Relaxed surfaces of SnNi2Co15 (Cmcm)

Miller indices refer to the conventional cell with roughly a = 3.5 Å, b = 69.1 Å, c = 3.5 Å. A slab's termination, or an adsorbate's site, needn't be the most stable one. Unless it was free, the lattice is the bulk crystal's, which may come from another functional.

A (010) slab (30 Co, 4 Ni and 2 Sn atoms, net moment 56.9 μB), relaxed in r2SCAN:
36
Lattice="3.4964 0 0 0 3.517 0 0 0 46.1512" pbc="T T F"
Sn 0 2.638 7.11
Ni 0 0.879 9.06
Ni 1.748 2.638 9.064
Co 1.748 0.879 10.734
Co 0 2.638 10.807
Co 0 0.879 12.521
Co 1.748 2.638 12.522
Co 1.748 0.879 14.275
Co 0 2.638 14.284
Co 0 0.879 16.041
Co 1.748 2.638 16.041
Co 1.748 0.879 17.796
Co 0 2.638 17.8
Co 0 0.879 19.558
Co 1.748 2.638 19.558
Co 1.748 0.879 21.314
Co 0 2.638 21.317
Co 0 0.879 23.076
Co 1.748 2.638 23.076
Co 1.748 0.879 24.834
Co 0 2.638 24.837
Co 0 0.879 26.593
Co 1.748 2.638 26.593
Co 1.748 0.879 28.351
Co 0 2.638 28.355
Co 0 0.879 30.11
Co 1.748 2.638 30.11
Co 1.748 0.879 31.867
Co 0 2.638 31.876
Co 0 0.879 33.63
Co 1.748 2.638 33.63
Co 1.748 0.879 35.344
Co 0 2.638 35.417
Ni 0 0.879 37.087
Ni 1.748 2.638 37.091
Sn 1.748 0.879 39.041

A (021) slab (90 Co, 12 Ni and 6 Sn atoms, net moment 174.2 μB), relaxed in r2SCAN:
108
Lattice="3.4964 0 0 -1.7482 34.596 0 0 0 25.8733" pbc="T T F"
Ni 1.748 30.478 7.23
Co 0 28.835 7.431
Co 1.748 27.121 7.576
Co 0 25.397 7.743
Co 1.748 23.661 7.916
Co 0 21.921 8.089
Co 1.748 20.181 8.261
Co 0 18.44 8.431
Co 1.748 16.697 8.599
Sn 1.748 32.683 8.636
Co 0 14.949 8.767
Co 1.748 13.197 8.936
Ni 0 30.786 8.903
Co 0 11.44 9.111
Co 1.748 29.032 9.088
Co 1.748 9.676 9.293
Co 0 27.298 9.291
Co 0 7.911 9.486
Co 1.748 25.565 9.454
Co 0 23.829 9.621
Co 1.748 6.154 9.704
Co 1.748 22.09 9.794
Co 0 4.407 9.907
Sn 0 0.828 10.049
Co 0 20.348 9.964
Ni 1.748 2.675 10.108
Co 1.748 18.607 10.133
Co 0 16.861 10.3
Co 1.748 15.112 10.465
Co 0 13.364 10.632
Ni 1.748 30.951 10.631
Co 1.748 11.612 10.804
Co 0 29.266 10.829
Co 0 9.861 10.982
Co 1.748 27.496 11.031
Co 1.748 8.101 11.174
Co 0 25.75 11.211
Co 0 6.348 11.378
Co 1.748 24.008 11.385
Co 1.748 4.585 11.592
Co 0 22.268 11.557
Co 1.748 20.524 11.726
Ni 0 2.873 11.791
Co 0 18.78 11.893
Co 1.748 17.033 12.059
Sn 1.748 33.099 12.091
Co 0 15.286 12.224
Co 1.748 13.539 12.39
Ni 0 31.197 12.352
Co 0 11.793 12.56
Co 1.748 29.441 12.561
Co 1.748 10.049 12.733
Co 0 27.699 12.758
Co 0 8.296 12.919
Co 1.748 25.942 12.954
Co 1.748 6.539 13.116
Co 0 24.189 13.14
Co 0 4.798 13.313
Co 1.748 22.445 13.314
Ni 1.748 3.042 13.522
Co 0 20.699 13.483
Co 1.748 18.953 13.649
Sn 0 1.139 13.782
Co 0 17.205 13.815
Co 1.748 15.458 13.98
Co 0 13.715 14.147
Ni 1.748 31.365 14.082
Co 1.748 11.971 14.317
Co 0 29.653 14.281
Co 0 10.231 14.488
Co 1.748 27.891 14.495
Co 1.748 8.488 14.662
Co 0 26.137 14.699
Co 0 6.742 14.842
Co 1.748 24.377 14.891
Co 1.748 4.973 15.044
Co 0 22.627 15.07
Ni 0 3.287 15.242
Co 1.748 20.874 15.241
Co 0 19.126 15.408
Co 1.748 17.377 15.573
Co 0 15.631 15.741
Ni 0 31.563 15.766
Sn 1.748 33.41 15.824
Co 1.748 13.89 15.909
Co 1.748 29.831 15.966
Co 0 12.148 16.08
Co 0 28.085 16.17
Co 1.748 10.41 16.252
Co 0 8.674 16.42
Co 1.748 26.328 16.387
Co 1.748 6.941 16.582
Co 0 24.562 16.58
Co 0 5.207 16.785
Co 1.748 22.799 16.762
Co 0 21.042 16.937
Ni 1.748 3.453 16.971
Co 1.748 19.29 17.106
Sn 0 1.556 17.238
Co 0 17.542 17.274
Co 1.748 15.798 17.442
Co 0 14.057 17.612
Co 1.748 12.318 17.784
Co 0 10.578 17.958
Co 1.748 8.842 18.13
Co 0 7.117 18.297
Co 1.748 5.403 18.442
Ni 0 3.76 18.643

A (110) slab (90 Co, 12 Ni and 6 Sn atoms, net moment 174.1 μB), relaxed in r2SCAN:
108
Lattice="3.517 0 0 0 34.4612 0 0 0 24.4343" pbc="T T F"
Ni 0.879 3.429 7.309
Co 2.638 5.089 7.39
Co 0.879 6.806 7.432
Co 2.638 8.535 7.489
Co 0.879 10.278 7.558
Co 2.638 12.022 7.633
Co 0.879 13.764 7.71
Co 2.638 15.503 7.787
Co 0.879 17.243 7.862
Co 2.638 18.984 7.936
Co 0.879 20.728 8.01
Co 2.638 22.476 8.089
Co 0.879 24.23 8.172
Co 2.638 25.985 8.267
Co 0.879 27.729 8.379
Co 2.638 29.46 8.483
Ni 0.879 31.178 8.57
Sn 2.638 33.089 8.659
Sn 0.879 1.32 8.853
Ni 2.638 3.255 8.971
Co 0.879 4.996 9.061
Co 2.638 6.735 9.146
Co 0.879 8.475 9.2
Co 2.638 10.21 9.266
Co 0.879 11.948 9.341
Co 2.638 13.688 9.418
Co 0.879 15.427 9.494
Co 2.638 17.168 9.57
Co 0.879 18.912 9.643
Co 2.638 20.653 9.715
Co 0.879 22.398 9.791
Co 2.638 24.141 9.873
Co 0.879 25.891 9.967
Co 2.638 27.638 10.07
Co 0.879 29.4 10.165
Ni 2.638 31.128 10.276
Ni 0.879 3.137 10.722
Co 2.638 4.865 10.797
Co 0.879 6.649 10.888
Co 2.638 8.393 10.963
Co 0.879 10.135 11.036
Co 2.638 11.87 11.111
Co 0.879 13.61 11.186
Co 2.638 15.349 11.261
Co 0.879 17.092 11.335
Co 2.638 18.834 11.409
Co 0.879 20.575 11.483
Co 2.638 22.314 11.557
Co 0.879 24.051 11.635
Co 2.638 25.798 11.721
Co 0.879 27.55 11.813
Co 2.638 29.284 11.915
Ni 0.879 31.021 11.99
Sn 2.638 32.984 12.093
Sn 0.879 1.123 12.341
Ni 2.638 3.085 12.444
Co 0.879 4.822 12.519
Co 2.638 6.557 12.621
Co 0.879 8.309 12.714
Co 2.638 10.056 12.799
Co 0.879 11.792 12.877
Co 2.638 13.532 12.951
Co 0.879 15.272 13.025
Co 2.638 17.015 13.099
Co 0.879 18.758 13.173
Co 2.638 20.497 13.248
Co 0.879 22.237 13.324
Co 2.638 23.971 13.398
Co 0.879 25.713 13.472
Co 2.638 27.457 13.546
Co 0.879 29.241 13.638
Ni 2.638 30.97 13.713
Ni 0.879 2.979 14.159
Co 2.638 4.707 14.269
Co 0.879 6.468 14.364
Co 2.638 8.216 14.467
Co 0.879 9.966 14.561
Co 2.638 11.709 14.643
Co 0.879 13.453 14.719
Co 2.638 15.194 14.792
Co 0.879 16.938 14.864
Co 2.638 18.679 14.94
Co 0.879 20.418 15.017
Co 2.638 22.158 15.093
Co 0.879 23.897 15.168
Co 2.638 25.632 15.234
Co 0.879 27.372 15.288
Co 2.638 29.111 15.374
Ni 0.879 30.851 15.463
Sn 2.638 32.786 15.582
Sn 0.879 1.017 15.775
Ni 2.638 2.928 15.865
Co 0.879 4.646 15.952
Co 2.638 6.378 16.055
Co 0.879 8.122 16.167
Co 2.638 9.876 16.262
Co 0.879 11.63 16.346
Co 2.638 13.379 16.424
Co 0.879 15.123 16.498
Co 2.638 16.864 16.572
Co 0.879 18.603 16.648
Co 2.638 20.342 16.725
Co 0.879 22.084 16.802
Co 2.638 23.828 16.877
Co 0.879 25.571 16.945
Co 2.638 27.301 17.002
Co 0.879 29.017 17.044
Ni 2.638 30.677 17.125

A (130) slab (90 Co, 12 Ni and 6 Sn atoms, net moment 174 μB), relaxed in r2SCAN:
108
Lattice="3.517 0 0 0 34.8141 0 0 0 27.1513" pbc="T T F"
Ni 0.879 4.047 7.539
Co 2.638 5.666 7.77
Co 0.879 7.361 7.958
Co 2.638 9.069 8.164
Co 0.879 10.79 8.379
Co 2.638 12.514 8.598
Co 0.879 14.237 8.817
Sn 0.879 1.797 8.887
Co 2.638 15.959 9.034
Ni 2.638 3.711 9.182
Co 0.879 17.685 9.248
Co 0.879 5.433 9.432
Co 2.638 19.414 9.462
Co 2.638 7.145 9.667
Co 0.879 21.148 9.676
Co 0.879 8.864 9.871
Co 2.638 22.888 9.897
Co 2.638 10.578 10.081
Co 0.879 24.636 10.127
Co 0.879 12.298 10.3
Co 2.638 26.387 10.372
Co 2.638 14.022 10.516
Co 0.879 28.129 10.645
Co 0.879 15.746 10.731
Ni 0.879 3.447 10.916
Co 2.638 17.473 10.945
Co 2.638 29.856 10.913
Co 2.638 5.133 11.148
Co 0.879 19.205 11.156
Ni 0.879 31.573 11.17
Co 0.879 6.903 11.401
Co 2.638 20.936 11.368
Sn 2.638 33.486 11.425
Co 2.638 8.629 11.624
Co 0.879 22.67 11.584
Co 0.879 10.353 11.843
Co 2.638 24.403 11.809
Co 2.638 12.072 12.059
Co 0.879 26.145 12.053
Sn 0.879 1.244 12.288
Co 0.879 13.798 12.275
Co 2.638 27.881 12.311
Co 2.638 15.524 12.488
Ni 2.638 3.199 12.61
Co 0.879 29.641 12.573
Co 0.879 17.254 12.699
Co 0.879 4.937 12.866
Co 2.638 18.984 12.911
Ni 2.638 31.361 12.851
Co 2.638 6.653 13.116
Co 0.879 20.713 13.123
Co 2.638 22.439 13.337
Co 0.879 8.392 13.363
Co 2.638 10.124 13.595
Co 0.879 24.164 13.556
Co 0.879 11.848 13.814
Co 2.638 25.896 13.789
Co 2.638 13.575 14.028
Co 0.879 27.635 14.036
Co 0.879 15.304 14.24
Ni 0.879 2.927 14.3
Co 2.638 29.35 14.285
Co 2.638 17.034 14.452
Ni 0.879 31.088 14.541
Co 2.638 4.646 14.579
Co 0.879 18.764 14.663
Co 0.879 6.406 14.84
Co 2.638 20.489 14.877
Sn 2.638 33.043 14.864
Co 2.638 8.142 15.098
Co 0.879 22.216 15.092
Co 0.879 9.884 15.342
Co 2.638 23.935 15.309
Co 0.879 25.658 15.527
Co 2.638 11.618 15.567
Sn 0.879 0.801 15.726
Co 0.879 13.352 15.783
Co 2.638 27.384 15.75
Ni 2.638 2.714 15.982
Co 2.638 15.082 15.995
Co 0.879 29.154 16.003
Co 0.879 4.431 16.238
Co 0.879 16.815 16.206
Ni 2.638 30.841 16.235
Co 2.638 18.542 16.42
Co 2.638 6.158 16.506
Co 0.879 20.266 16.635
Co 0.879 7.9 16.779
Co 2.638 21.989 16.852
Co 2.638 9.651 17.024
Co 0.879 23.71 17.071
Co 0.879 11.399 17.255
Co 2.638 25.424 17.28
Co 2.638 13.139 17.475
Co 0.879 27.143 17.484
Co 0.879 14.873 17.689
Co 2.638 28.854 17.719
Co 2.638 16.603 17.903
Ni 0.879 30.576 17.97
Co 0.879 18.328 18.118
Co 2.638 20.051 18.334
Sn 2.638 32.49 18.265
Co 0.879 21.774 18.553
Co 2.638 23.498 18.772
Co 0.879 25.218 18.987
Co 2.638 26.926 19.193
Co 0.879 28.621 19.382
Ni 2.638 30.241 19.613

A (001) slab (90 Co, 12 Ni and 6 Sn atoms, net moment 174.2 μB), relaxed in r2SCAN with the first 36 atoms held:
108
Lattice="3.4964 0 0 -1.7482 34.4168 0 0 0 23.0724" pbc="T T F"
Sn 0 1.273 10.657
Ni 1.748 3.169 10.657
Co 0 4.917 10.657
Co 1.748 6.652 10.657
Co 0 8.411 10.657
Co 1.748 10.172 10.657
Co 0 11.929 10.657
Co 1.748 13.69 10.657
Co 0 15.448 10.657
Co 1.748 17.208 10.657
Co 0 18.969 10.657
Co 1.748 20.727 10.657
Co 0 22.488 10.657
Co 1.748 24.245 10.657
Co 0 26.007 10.657
Co 1.748 27.762 10.657
Co 0 29.523 10.657
Ni 1.748 31.209 10.657
Ni 0 3.208 12.415
Co 1.748 4.894 12.415
Co 0 6.655 12.415
Co 1.748 8.41 12.415
Co 0 10.172 12.415
Co 1.748 11.928 12.415
Co 0 13.69 12.415
Co 1.748 15.448 12.415
Co 0 17.208 12.415
Co 1.748 18.969 12.415
Co 0 20.727 12.415
Co 1.748 22.487 12.415
Co 0 24.245 12.415
Co 1.748 26.006 12.415
Co 0 27.765 12.415
Co 1.748 29.5 12.415
Ni 0 31.248 12.415
Sn 1.748 33.144 12.415
Ni 1.748 31.029 7.133
Sn 0 1.304 7.186
Ni 1.748 3.17 7.242
Co 0 4.93 7.2
Co 1.748 6.673 7.203
Co 0 8.418 7.186
Co 1.748 10.174 7.184
Co 0 11.933 7.186
Co 1.748 13.692 7.186
Co 0 15.45 7.187
Co 1.748 17.208 7.187
Co 0 18.966 7.187
Co 1.748 20.723 7.186
Co 0 22.48 7.184
Co 1.748 24.236 7.182
Co 0 25.987 7.182
Co 1.748 27.721 7.188
Co 0 29.42 7.217
Sn 1.748 33.11 8.706
Ni 0 3.209 8.919
Co 1.748 4.91 8.896
Co 0 6.667 8.901
Co 1.748 8.419 8.895
Co 0 10.176 8.891
Co 1.748 11.931 8.892
Co 0 13.69 8.892
Co 1.748 15.448 8.892
Co 0 17.208 8.893
Co 1.748 18.967 8.893
Co 0 20.724 8.892
Co 1.748 22.482 8.892
Co 0 24.237 8.891
Co 1.748 25.987 8.897
Co 0 27.728 8.914
Co 1.748 29.483 8.899
Ni 0 31.234 8.867
Ni 1.748 3.183 14.205
Co 0 4.933 14.174
Co 1.748 6.689 14.159
Co 0 8.43 14.176
Co 1.748 10.18 14.181
Co 0 11.934 14.18
Co 1.748 13.693 14.18
Co 0 15.45 14.18
Co 1.748 17.209 14.179
Co 0 18.969 14.18
Co 1.748 20.726 14.18
Co 0 22.486 14.18
Co 1.748 24.241 14.181
Co 0 25.997 14.178
Co 1.748 27.75 14.171
Co 0 29.507 14.177
Ni 1.748 31.208 14.153
Sn 0 1.307 14.366
Ni 0 31.247 15.831
Ni 0 3.388 15.939
Co 1.748 4.997 15.855
Co 0 6.696 15.884
Co 1.748 8.429 15.89
Co 0 10.18 15.89
Co 1.748 11.936 15.889
Co 0 13.694 15.886
Co 1.748 15.451 15.885
Co 0 17.209 15.885
Co 1.748 18.967 15.886
Co 0 20.725 15.886
Co 1.748 22.484 15.886
Co 0 24.243 15.889
Co 1.748 25.999 15.886
Co 0 27.744 15.869
Co 1.748 29.487 15.873
Sn 1.748 33.113 15.886
